Relaxed surfaces of Sc5S2 (C2/c)

Miller indices refer to the conventional cell with roughly a = 14.9 Å, b = 6.1 Å, c = 6.3 Å, beta = 97.8°. A slab's termination, or an adsorbate's site, needn't be the most stable one. Unless it was free, the lattice is the bulk crystal's, which may come from another functional.

A (100) slab (8 S and 20 Sc atoms), relaxed in RPBE:
28
Lattice="6.3734 0 0 0 12.2857 0 0 0 22.4076" pbc="T T F"
Sc 1.611 5.629 7.646
Sc 4.758 6.549 7.619
Sc 2.524 8.678 8.894
Sc 5.609 9.511 8.943
Sc 5.688 3.601 9.041
Sc 2.42 2.761 9.12
S 3.543 11.06 9.111
S 0.358 1.261 9.264
S 0.323 7.213 9.3
S 3.525 5.007 9.438
Sc 4.594 0.655 10.632
Sc 1.418 11.597 10.616
Sc 1.367 5.405 10.848
Sc 4.553 6.884 10.826
Sc 0.784 8.474 11.582
Sc 3.97 9.952 11.56
Sc 0.743 2.416 11.776
Sc 3.919 3.76 11.792
S 1.812 10.35 12.97
S 4.979 1.81 13.144
S 5.014 8.144 13.108
Sc 2.916 0.311 13.287
S 1.793 4.297 13.297
Sc 6.022 11.756 13.367
Sc 6.102 5.846 13.465
Sc 2.813 6.68 13.514
Sc 0.579 8.808 14.788
Sc 3.726 9.728 14.762

A (100) slab with H added as an adsorbate (1 H, 8 S and 20 Sc atoms), relaxed in RPBE with the first 14 atoms held:
29
Lattice="6.3734 0 0 0 12.2857 0 0 0 22.4076" pbc="T T F"
Sc 1.611 5.629 6.396
Sc 4.758 6.549 6.369
Sc 2.524 8.678 7.644
Sc 5.609 9.511 7.693
Sc 5.688 3.601 7.791
Sc 2.42 2.761 7.87
S 3.543 11.06 7.861
S 0.358 1.261 8.014
S 0.323 7.213 8.05
S 3.525 5.007 8.188
Sc 4.594 0.655 9.382
Sc 1.418 11.597 9.366
Sc 1.367 5.405 9.598
Sc 4.553 6.884 9.576
Sc 0.759 8.48 10.32
Sc 3.974 9.955 10.305
Sc 0.754 2.419 10.529
Sc 3.925 3.755 10.54
S 1.833 10.323 11.739
S 4.993 1.803 11.884
S 4.999 8.146 11.871
Sc 2.938 0.295 12.047
S 1.805 4.316 12.043
Sc 6.04 11.745 12.145
Sc 6.1 5.843 12.208
Sc 2.784 6.712 12.287
Sc 0.59 8.788 13.504
Sc 3.774 9.782 13.534
H 2.552 8.149 13.847

A (100) slab with H added as an adsorbate (1 H, 8 S and 20 Sc atoms), relaxed in RPBE with the first 14 atoms held:
29
Lattice="6.3734 0 0 0 12.2857 0 0 0 22.4076" pbc="T T F"
Sc 1.611 5.629 6.396
Sc 4.758 6.549 6.369
Sc 2.524 8.678 7.644
Sc 5.609 9.511 7.693
Sc 5.688 3.601 7.791
Sc 2.42 2.761 7.87
S 3.543 11.06 7.861
S 0.358 1.261 8.014
S 0.323 7.213 8.05
S 3.525 5.007 8.188
Sc 4.594 0.655 9.382
Sc 1.418 11.597 9.366
Sc 1.367 5.405 9.598
Sc 4.553 6.884 9.576
Sc 3.94 9.939 10.322
Sc 0.797 8.464 10.366
Sc 0.735 2.406 10.508
Sc 3.921 3.767 10.532
S 1.772 10.401 11.786
S 4.98 1.83 11.897
S 5.022 8.144 11.889
Sc 2.914 0.354 12.004
S 1.784 4.253 12.04
Sc 5.956 11.759 12.083
Sc 6.109 5.832 12.207
Sc 2.821 6.6 12.227
Sc 3.618 9.623 13.545
Sc 0.645 8.831 13.622
H 2.063 9.603 14.815

A (100) slab with OH added as an adsorbate (1 H, 1 O, 8 S and 20 Sc atoms), relaxed in RPBE with the first 14 atoms held:
30
Lattice="6.3734 0 0 0 12.2857 0 0 0 22.4076" pbc="T T F"
Sc 1.611 5.629 6.396
Sc 4.758 6.549 6.369
Sc 2.524 8.678 7.644
Sc 5.609 9.511 7.693
Sc 5.688 3.601 7.791
Sc 2.42 2.761 7.87
S 3.543 11.06 7.861
S 0.358 1.261 8.014
S 0.323 7.213 8.05
S 3.525 5.007 8.188
Sc 4.594 0.655 9.382
Sc 1.418 11.597 9.366
Sc 1.367 5.405 9.598
Sc 4.553 6.884 9.576
Sc 3.942 9.936 10.321
Sc 0.791 8.464 10.359
Sc 0.737 2.409 10.51
Sc 3.922 3.768 10.533
S 1.767 10.398 11.781
S 4.98 1.831 11.893
S 5.017 8.144 11.893
Sc 2.914 0.353 12.012
S 1.789 4.263 12.041
Sc 5.952 11.761 12.086
Sc 6.117 5.842 12.211
Sc 2.82 6.621 12.216
Sc 3.623 9.652 13.575
Sc 0.637 8.837 13.652
O 2.094 9.483 15.018
H 1.926 10.131 15.724

A (100) slab with OH added as an adsorbate (1 H, 1 O, 8 S and 20 Sc atoms), relaxed in RPBE with the first 14 atoms held:
30
Lattice="6.3734 0 0 0 12.2857 0 0 0 22.4076" pbc="T T F"
Sc 1.611 5.629 6.396
Sc 4.758 6.549 6.369
Sc 2.524 8.678 7.644
Sc 5.609 9.511 7.693
Sc 5.688 3.601 7.791
Sc 2.42 2.761 7.87
S 3.543 11.06 7.861
S 0.358 1.261 8.014
S 0.323 7.213 8.05
S 3.525 5.007 8.188
Sc 4.594 0.655 9.382
Sc 1.418 11.597 9.366
Sc 1.367 5.405 9.598
Sc 4.553 6.884 9.576
Sc 0.774 8.476 10.33
Sc 3.955 9.962 10.318
Sc 0.743 2.422 10.528
Sc 3.93 3.763 10.54
S 1.78 10.358 11.727
S 4.984 1.803 11.899
S 5.02 8.143 11.878
Sc 2.902 0.328 12.01
S 1.811 4.289 12.044
Sc 6.122 5.835 12.229
Sc 6.019 11.773 12.175
Sc 2.819 6.676 12.287
Sc 0.623 8.767 13.541
Sc 3.725 9.771 13.498
O 5.662 10.303 14.263
H 5.876 10.824 15.056

A (510) slab (12 S and 30 Sc atoms), relaxed in RPBE:
42
Lattice="6.3734 0 0 -1.0365 17.094 0 0 0 22.4804" pbc="T T F"
S 1.379 11.631 7.798
S 3.925 4.866 8.123
Sc 2.889 0.008 8.323
Sc 2.626 7.048 8.434
Sc 3.49 10.213 8.386
Sc 2.544 13.846 8.384
Sc 1.864 3.477 8.63
Sc 0.413 9.427 8.724
Sc 4.878 16.012 8.803
S 0.708 1.2 9.011
Sc 6.003 6.058 8.973
Sc -0.706 12.745 8.992
Sc 5.052 2.795 9.193
S 4.613 8.271 9.684
Sc 1.83 11.745 10.544
S 2.847 16.458 10.668
S 1.489 6.499 10.812
Sc 0.776 14.925 10.856
Sc 2.635 1.605 10.976
Sc 3.59 4.988 11.049
Sc 5.041 10.478 11.203
Sc 2.524 8.768 11.277
Sc 3.974 14.258 11.431
Sc 5.966 0.547 11.505
Sc 0.415 4.321 11.624
S -0.298 12.747 11.668
S 4.717 2.788 11.813
Sc 5.734 7.501 11.937
S 2.952 10.975 12.796
Sc 2.512 16.451 13.288
S 1.52 0.952 13.469
Sc 1.897 6.501 13.489
Sc 1.562 13.188 13.508
Sc 2.686 3.234 13.677
Sc 0.778 9.819 13.756
Sc -0.673 15.769 13.85
Sc 4.938 12.198 14.047
Sc 5.02 5.4 14.096
Sc 4.074 9.033 14.095
Sc 5.712 2.144 14.157
S 3.639 14.38 14.357
S -0.188 7.615 14.682

A (510) slab with H added as an adsorbate (1 H, 12 S and 30 Sc atoms), relaxed in RPBE with the first 25 atoms held:
43
Lattice="6.3734 0 0 -1.0365 17.094 0 0 0 22.4804" pbc="T T F"
S 1.379 11.631 6.548
S 3.925 4.866 6.873
Sc 2.889 0.008 7.073
Sc 3.49 10.213 7.136
Sc 2.544 13.846 7.134
Sc 2.626 7.048 7.184
Sc 1.864 3.477 7.38
Sc 0.413 9.427 7.474
Sc 4.878 16.012 7.553
Sc 6.003 6.058 7.723
Sc -0.706 12.745 7.742
S 0.708 1.2 7.761
Sc 5.052 2.795 7.943
S 4.613 8.271 8.434
Sc 1.83 11.745 9.294
S 2.847 16.458 9.418
S 1.489 6.499 9.562
Sc 0.776 14.925 9.606
Sc 2.635 1.605 9.726
Sc 3.59 4.988 9.799
Sc 2.524 8.768 10.027
Sc 5.041 10.478 9.953
Sc 3.974 14.258 10.181
Sc 5.966 0.547 10.255
Sc 0.415 4.321 10.374
S -0.296 12.749 10.421
S 4.714 2.784 10.562
Sc 5.738 7.504 10.68
S 2.949 10.972 11.544
Sc 2.531 16.454 12.042
S 1.552 0.94 12.222
Sc 1.888 6.472 12.243
Sc 1.569 13.183 12.26
Sc 2.749 3.207 12.449
Sc 0.774 9.815 12.509
Sc -0.667 15.773 12.607
Sc 4.068 9.028 12.841
Sc 4.94 12.192 12.795
Sc 5.794 2.178 12.853
Sc 5.014 5.406 12.854
S 3.648 14.378 13.106
S -0.198 7.607 13.426
H 4.431 3.53 13.631

A (510) slab with H added as an adsorbate (1 H, 12 S and 30 Sc atoms), relaxed in RPBE with the first 25 atoms held:
43
Lattice="6.3734 0 0 -1.0365 17.094 0 0 0 22.4804" pbc="T T F"
S 1.379 11.631 6.548
S 3.925 4.866 6.873
Sc 2.889 0.008 7.073
Sc 3.49 10.213 7.136
Sc 2.544 13.846 7.134
Sc 2.626 7.048 7.184
Sc 1.864 3.477 7.38
Sc 0.413 9.427 7.474
Sc 4.878 16.012 7.553
Sc 6.003 6.058 7.723
Sc -0.706 12.745 7.742
S 0.708 1.2 7.761
Sc 5.052 2.795 7.943
S 4.613 8.271 8.434
Sc 1.83 11.745 9.294
S 2.847 16.458 9.418
S 1.489 6.499 9.562
Sc 0.776 14.925 9.606
Sc 2.635 1.605 9.726
Sc 3.59 4.988 9.799
Sc 2.524 8.768 10.027
Sc 5.041 10.478 9.953
Sc 3.974 14.258 10.181
Sc 5.966 0.547 10.255
Sc 0.415 4.321 10.374
S -0.298 12.748 10.419
S 4.716 2.784 10.564
Sc 5.727 7.493 10.686
S 2.949 10.972 11.552
Sc 2.517 16.456 12.041
S 1.543 0.989 12.224
Sc 1.919 6.438 12.273
Sc 1.565 13.191 12.255
Sc 2.68 3.331 12.491
Sc 0.777 9.804 12.511
Sc -0.667 15.793 12.6
Sc 4.081 9.027 12.83
Sc 4.942 12.202 12.792
Sc 5.716 2.158 12.897
Sc 4.936 5.404 12.878
S 3.649 14.384 13.103
S -0.194 7.6 13.422
H 2.997 5.138 13.549

A (510) slab with OH added as an adsorbate (1 H, 1 O, 12 S and 30 Sc atoms), relaxed in RPBE with the first 25 atoms held:
44
Lattice="6.3734 0 0 -1.0365 17.094 0 0 0 22.4804" pbc="T T F"
S 1.379 11.631 6.548
S 3.925 4.866 6.873
Sc 2.889 0.008 7.073
Sc 3.49 10.213 7.136
Sc 2.544 13.846 7.134
Sc 2.626 7.048 7.184
Sc 1.864 3.477 7.38
Sc 0.413 9.427 7.474
Sc 4.878 16.012 7.553
Sc 6.003 6.058 7.723
Sc -0.706 12.745 7.742
S 0.708 1.2 7.761
Sc 5.052 2.795 7.943
S 4.613 8.271 8.434
Sc 1.83 11.745 9.294
S 2.847 16.458 9.418
S 1.489 6.499 9.562
Sc 0.776 14.925 9.606
Sc 2.635 1.605 9.726
Sc 3.59 4.988 9.799
Sc 2.524 8.768 10.027
Sc 5.041 10.478 9.953
Sc 3.974 14.258 10.181
Sc 5.966 0.547 10.255
Sc 0.415 4.321 10.374
S -0.295 12.748 10.422
S 4.711 2.785 10.573
Sc 5.744 7.516 10.671
S 2.954 10.975 11.54
Sc 2.537 16.43 12.029
S 1.571 0.921 12.217
Sc 1.889 6.492 12.231
Sc 1.567 13.182 12.264
Sc 2.727 3.202 12.433
Sc 0.782 9.824 12.507
Sc -0.663 15.767 12.613
Sc 4.063 9.021 12.844
Sc 4.942 12.181 12.8
Sc 5.84 2.169 12.861
Sc 5 5.453 12.87
S 3.653 14.367 13.102
S -0.185 7.621 13.419
O 4.454 3.512 13.863
H 4.255 3.493 14.815

A (510) slab with OH added as an adsorbate (1 H, 1 O, 12 S and 30 Sc atoms), relaxed in RPBE with the first 25 atoms held:
44
Lattice="6.3734 0 0 -1.0365 17.094 0 0 0 22.4804" pbc="T T F"
S 1.379 11.631 6.548
S 3.925 4.866 6.873
Sc 2.889 0.008 7.073
Sc 3.49 10.213 7.136
Sc 2.544 13.846 7.134
Sc 2.626 7.048 7.184
Sc 1.864 3.477 7.38
Sc 0.413 9.427 7.474
Sc 4.878 16.012 7.553
Sc 6.003 6.058 7.723
Sc -0.706 12.745 7.742
S 0.708 1.2 7.761
Sc 5.052 2.795 7.943
S 4.613 8.271 8.434
Sc 1.83 11.745 9.294
S 2.847 16.458 9.418
S 1.489 6.499 9.562
Sc 0.776 14.925 9.606
Sc 2.635 1.605 9.726
Sc 3.59 4.988 9.799
Sc 2.524 8.768 10.027
Sc 5.041 10.478 9.953
Sc 3.974 14.258 10.181
Sc 5.966 0.547 10.255
Sc 0.415 4.321 10.374
S -0.298 12.747 10.42
S 4.716 2.791 10.571
Sc 5.746 7.512 10.688
S 2.922 10.966 11.598
Sc 2.528 16.466 12.041
S 1.521 0.954 12.215
Sc 1.894 6.487 12.242
Sc 1.575 13.217 12.226
Sc 2.684 3.226 12.43
Sc 0.72 9.838 12.575
Sc -0.645 15.769 12.607
Sc 4.989 5.382 12.822
Sc 4.095 9.01 12.84
Sc 4.953 12.194 12.816
Sc 5.709 2.135 12.916
S 3.665 14.385 13.086
S -0.175 7.537 13.433
O 5.237 10.485 14.021
H 5.457 10.428 14.966

A (100) slab with N added as an adsorbate (1 N, 8 S and 20 Sc atoms), relaxed in RPBE with the first 14 atoms held:
29
Lattice="6.3734 0 0 0 12.2857 0 0 0 22.4076" pbc="T T F"
Sc 1.611 5.629 6.396
Sc 4.758 6.549 6.369
Sc 2.524 8.678 7.644
Sc 5.609 9.511 7.693
Sc 5.688 3.601 7.791
Sc 2.42 2.761 7.87
S 3.543 11.06 7.861
S 0.358 1.261 8.014
S 0.323 7.213 8.05
S 3.525 5.007 8.188
Sc 4.594 0.655 9.382
Sc 1.418 11.597 9.366
Sc 1.367 5.405 9.598
Sc 4.553 6.884 9.576
Sc 0.76 8.479 10.327
Sc 3.98 9.955 10.32
Sc 0.752 2.395 10.522
Sc 3.922 3.755 10.535
S 1.807 10.35 11.739
S 4.991 1.817 11.895
S 5.017 8.104 11.863
Sc 2.936 0.318 12.029
S 1.805 4.274 12.044
Sc 6.038 11.784 12.114
Sc 6.098 5.771 12.159
Sc 2.84 6.672 12.469
Sc 0.621 8.63 13.622
Sc 3.682 9.577 13.591
N 2.471 8.063 13.96

A (100) slab with N added as an adsorbate (1 N, 8 S and 20 Sc atoms), relaxed in RPBE with the first 14 atoms held:
29
Lattice="6.3734 0 0 0 12.2857 0 0 0 22.4076" pbc="T T F"
Sc 1.611 5.629 6.396
Sc 4.758 6.549 6.369
Sc 2.524 8.678 7.644
Sc 5.609 9.511 7.693
Sc 5.688 3.601 7.791
Sc 2.42 2.761 7.87
S 3.543 11.06 7.861
S 0.358 1.261 8.014
S 0.323 7.213 8.05
S 3.525 5.007 8.188
Sc 4.594 0.655 9.382
Sc 1.418 11.597 9.366
Sc 1.367 5.405 9.598
Sc 4.553 6.884 9.576
N 5.856 4.485 10.101
Sc 0.773 8.466 10.34
Sc 3.982 9.928 10.328
Sc 3.921 3.711 10.521
Sc 0.646 2.582 10.559
S 1.807 10.338 11.706
S 4.954 1.762 11.902
S 5.018 8.03 11.901
Sc 2.889 0.295 12.033
Sc 6.078 5.614 11.964
Sc 6.008 11.727 12.14
S 1.881 4.252 12.162
Sc 2.781 6.666 12.294
Sc 0.539 8.805 13.511
Sc 3.697 9.723 13.504

A (510) slab with N added as an adsorbate (1 N, 12 S and 30 Sc atoms), relaxed in RPBE with the first 25 atoms held:
43
Lattice="6.3734 0 0 -1.0365 17.094 0 0 0 22.4804" pbc="T T F"
S 1.379 11.631 6.548
S 3.925 4.866 6.873
Sc 2.889 0.008 7.073
Sc 3.49 10.213 7.136
Sc 2.544 13.846 7.134
Sc 2.626 7.048 7.184
Sc 1.864 3.477 7.38
Sc 0.413 9.427 7.474
Sc 4.878 16.012 7.553
Sc 6.003 6.058 7.723
Sc -0.706 12.745 7.742
S 0.708 1.2 7.761
Sc 5.052 2.795 7.943
S 4.613 8.271 8.434
Sc 1.83 11.745 9.294
S 2.847 16.458 9.418
S 1.489 6.499 9.562
Sc 0.776 14.925 9.606
Sc 2.635 1.605 9.726
Sc 3.59 4.988 9.799
Sc 2.524 8.768 10.027
Sc 5.041 10.478 9.953
Sc 3.974 14.258 10.181
Sc 5.966 0.547 10.255
Sc 0.415 4.321 10.374
S -0.295 12.748 10.429
S 4.712 2.779 10.548
Sc 5.734 7.512 10.673
S 2.954 10.978 11.542
Sc 2.519 16.413 12.025
S 1.581 0.938 12.266
Sc 1.813 6.335 12.261
Sc 1.568 13.191 12.268
Sc 2.584 3.308 12.424
Sc 0.771 9.836 12.485
N 0.659 4.237 12.648
Sc -0.648 15.757 12.604
Sc 5.92 2.412 12.817
Sc 4.065 9.037 12.83
Sc 4.945 12.187 12.807
Sc 5.238 5.355 12.932
S 3.656 14.372 13.11
S -0.181 7.64 13.411

A (510) slab with N added as an adsorbate (1 N, 12 S and 30 Sc atoms), relaxed in RPBE with the first 25 atoms held:
43
Lattice="6.3734 0 0 -1.0365 17.094 0 0 0 22.4804" pbc="T T F"
S 1.379 11.631 6.548
S 3.925 4.866 6.873
Sc 2.889 0.008 7.073
Sc 3.49 10.213 7.136
Sc 2.544 13.846 7.134
Sc 2.626 7.048 7.184
Sc 1.864 3.477 7.38
Sc 0.413 9.427 7.474
Sc 4.878 16.012 7.553
Sc 6.003 6.058 7.723
Sc -0.706 12.745 7.742
S 0.708 1.2 7.761
Sc 5.052 2.795 7.943
S 4.613 8.271 8.434
Sc 1.83 11.745 9.294
S 2.847 16.458 9.418
S 1.489 6.499 9.562
Sc 0.776 14.925 9.606
Sc 2.635 1.605 9.726
Sc 3.59 4.988 9.799
Sc 2.524 8.768 10.027
Sc 5.041 10.478 9.953
Sc 3.974 14.258 10.181
Sc 5.966 0.547 10.255
Sc 0.415 4.321 10.374
S -0.299 12.75 10.425
S 4.701 2.818 10.574
Sc 5.735 7.491 10.686
S 2.958 10.969 11.557
Sc 1.602 13.19 12.241
Sc 2.532 16.638 12.205
N 5.487 0.308 12.332
Sc 1.889 6.424 12.253
Sc 2.855 3.025 12.524
Sc 0.773 9.812 12.507
Sc 5.022 5.378 12.846
Sc 4.078 9.02 12.834
Sc 4.966 12.226 12.771
Sc -0.588 15.98 12.806
Sc 6.219 2.099 12.877
S 3.697 14.421 13.049
S -0.188 7.595 13.421
S 1.962 0.864 13.865

A (510) slab (12 S and 30 Sc atoms), relaxed in RPBE with the first 25 atoms held:
42
Lattice="6.3734 0 0 -1.0365 17.094 0 0 0 22.4804" pbc="T T F"
S 1.379 11.631 6.548
S 3.925 4.866 6.873
Sc 2.889 0.008 7.073
Sc 3.49 10.213 7.136
Sc 2.544 13.846 7.134
Sc 2.626 7.048 7.184
Sc 1.864 3.477 7.38
Sc 0.413 9.427 7.474
Sc 4.878 16.012 7.553
Sc 6.003 6.058 7.723
Sc -0.706 12.745 7.742
S 0.708 1.2 7.761
Sc 5.052 2.795 7.943
S 4.613 8.271 8.434
Sc 1.83 11.745 9.294
S 2.847 16.458 9.418
S 1.489 6.499 9.562
Sc 0.776 14.925 9.606
Sc 2.635 1.605 9.726
Sc 3.59 4.988 9.799
Sc 2.524 8.768 10.027
Sc 5.041 10.478 9.953
Sc 3.974 14.258 10.181
Sc 5.966 0.547 10.255
Sc 0.415 4.321 10.374
S -0.297 12.748 10.419
S 4.716 2.787 10.562
Sc 5.735 7.501 10.686
S 2.951 10.976 11.545
Sc 2.514 16.449 12.037
S 1.521 0.952 12.217
Sc 1.897 6.499 12.238
Sc 1.562 13.188 12.26
Sc 2.689 3.233 12.426
Sc 0.778 9.82 12.505
Sc -0.67 15.767 12.601
Sc 5.02 5.4 12.847
Sc 4.074 9.033 12.844
Sc 4.94 12.195 12.798
Sc 5.714 2.144 12.906
S 3.642 14.378 13.104
S -0.187 7.616 13.43

A (100) slab with S2Sc3 beyond the crystal's formula (8 S and 18 Sc atoms), relaxed in r2SCAN:
26
Lattice="6.0705 0 0 0 6.316 0 0 0 26.7809" pbc="T T F"
Sc 3.428 2.437 7.643
Sc 2.643 5.595 7.643
S 4.902 0.366 7.723
S 1.169 3.524 7.723
Sc 0.706 1.402 9.206
Sc 5.364 4.56 9.206
Sc 3.744 0.735 10.164
Sc 2.326 3.893 10.164
S 1.944 1.769 11.7
S 4.126 4.927 11.7
Sc 5.705 2.855 11.908
Sc 0.365 6.013 11.908
Sc 3.621 0.561 13.39
Sc 2.449 3.719 13.39
Sc 0.365 1.425 14.873
Sc 5.705 4.583 14.873
S 4.126 2.511 15.081
S 1.944 5.669 15.081
Sc 3.744 0.387 16.617
Sc 2.326 3.545 16.617
Sc 5.364 2.878 17.575
Sc 0.706 6.036 17.575
S 4.902 0.756 19.058
Sc 2.643 1.843 19.138
S 1.169 3.914 19.058
Sc 3.428 5.001 19.138

A (100) slab with S2Sc beyond the crystal's formula (8 S and 16 Sc atoms), relaxed in r2SCAN:
24
Lattice="6.0705 0 0 0 6.316 0 0 0 25.7172" pbc="T T F"
Sc 2.673 1.775 7.812
Sc 3.398 4.933 7.812
S 4.872 0.62 7.896
S 1.198 3.778 7.896
Sc 5.445 2.682 9.22
Sc 0.626 5.84 9.22
Sc 3.408 0.379 10.52
Sc 2.662 3.537 10.52
S 1.09 1.463 10.92
S 4.981 4.621 10.92
Sc 5.347 2.5 12.451
Sc 0.723 5.658 12.451
Sc 2.312 1.884 13.266
Sc 3.758 5.042 13.266
S 4.125 2.921 14.797
S 1.945 6.079 14.797
Sc 5.698 0.847 15.197
Sc 0.373 4.005 15.197
Sc 2.409 1.702 16.497
Sc 3.661 4.86 16.497
S 4.233 0.606 17.821
S 1.837 3.764 17.821
Sc 5.708 2.609 17.905
Sc 0.362 5.767 17.905

A (100) slab (16 S and 40 Sc atoms), relaxed in r2SCAN:
56
Lattice="6.316 0 0 0 12.141 0 0 0 29.7042" pbc="T T F"
Sc 1.572 5.625 7.625
Sc 4.73 6.516 7.625
Sc 5.649 3.549 8.931
Sc 2.491 8.592 8.931
Sc 2.398 2.729 8.986
Sc 5.556 9.412 8.986
S 0.358 1.219 9.137
S 3.516 10.922 9.137
S 3.483 4.993 9.329
S 0.325 7.148 9.329
Sc 4.554 0.679 10.571
Sc 1.396 11.462 10.571
Sc 1.341 5.317 10.807
Sc 4.499 6.824 10.807
Sc 0.725 2.314 11.586
Sc 3.898 3.743 11.609
Sc 0.74 8.398 11.609
Sc 3.883 9.828 11.586
S 4.92 1.936 13.124
S 1.762 10.205 13.124
S 1.766 4.089 13.175
S 4.924 8.053 13.175
Sc 2.858 0.361 13.287
Sc 6.016 11.78 13.287
Sc 6.006 5.709 13.489
Sc 2.848 6.432 13.489
Sc 0.54 2.437 14.84
Sc 3.698 9.704 14.84
Sc 3.74 3.633 14.864
Sc 0.582 8.508 14.864
Sc 4.59 0.362 16.216
Sc 1.432 11.779 16.216
Sc 1.422 5.71 16.417
Sc 4.58 6.431 16.417
S 2.514 1.982 16.529
S 5.672 10.159 16.529
S 5.676 4.135 16.581
S 2.518 8.006 16.581
Sc 0.382 2.328 18.095
Sc 3.555 3.757 18.119
Sc 0.397 8.384 18.119
Sc 3.54 9.813 18.095
Sc 2.939 0.753 18.898
Sc 6.097 11.388 18.898
Sc 6.042 5.391 19.134
Sc 2.884 6.75 19.134
S 0.797 1.077 20.375
S 3.955 11.064 20.375
S 3.922 4.852 20.567
S 0.764 7.289 20.567
Sc 1.882 3.341 20.718
Sc 5.04 8.8 20.718
Sc 4.947 2.522 20.773
Sc 1.789 9.619 20.773
Sc 2.708 0.445 22.08
Sc 5.866 11.696 22.08

A (100) slab with S2Sc2 beyond the crystal's formula (14 S and 32 Sc atoms), relaxed in r2SCAN:
46
Lattice="8.7603 0 0 0.3472 8.7535 0 0 0 25.7172" pbc="T T F"
S 0.08 0.896 7.486
Sc 8.039 3.284 7.814
Sc 3.847 7.65 7.813
S 3.979 1.349 8.008
S 8.517 5.718 7.998
Sc 6.366 0.532 8.073
Sc 2.206 4.951 8.116
Sc 1.777 2.002 9.086
Sc 4.884 3.412 9.134
Sc 6.275 6.326 9.087
Sc 0.706 7.723 9.143
S 7.268 8.279 10.436
S 2.686 3.927 10.528
Sc 0.218 4.726 10.536
Sc 4.48 0.429 10.591
Sc 3.252 6.431 10.687
Sc 7.26 2.105 10.802
S 1.914 0.081 10.926
S 6.372 4.545 11.037
Sc 1.428 2.24 12.265
Sc 4.518 3.357 12.389
Sc 6.05 6.716 12.375
Sc 0.332 7.819 12.37
Sc 7.556 3.973 13.347
Sc 1.838 5.075 13.342
Sc 3.371 8.435 13.328
Sc 6.113 0.798 13.452
S 1.516 7.247 14.68
S 5.627 2.957 14.791
Sc 0.281 0.933 14.915
Sc 4.636 5.361 15.03
Sc 3.061 2.609 15.127
Sc 7.67 7.065 15.181
S 5.202 7.864 15.189
S 0.62 3.512 15.281
Sc 5.764 1.036 16.631
Sc 7.182 4.069 16.574
Sc 1.614 5.465 16.63
Sc 3.004 8.379 16.584
Sc 1.175 2.506 17.644
Sc 5.682 6.841 17.602
S 3.562 1.689 17.709
S 8.132 6.074 17.719
Sc 4.041 4.142 17.904
Sc 8.609 8.507 17.903
S 7.461 2.142 18.231
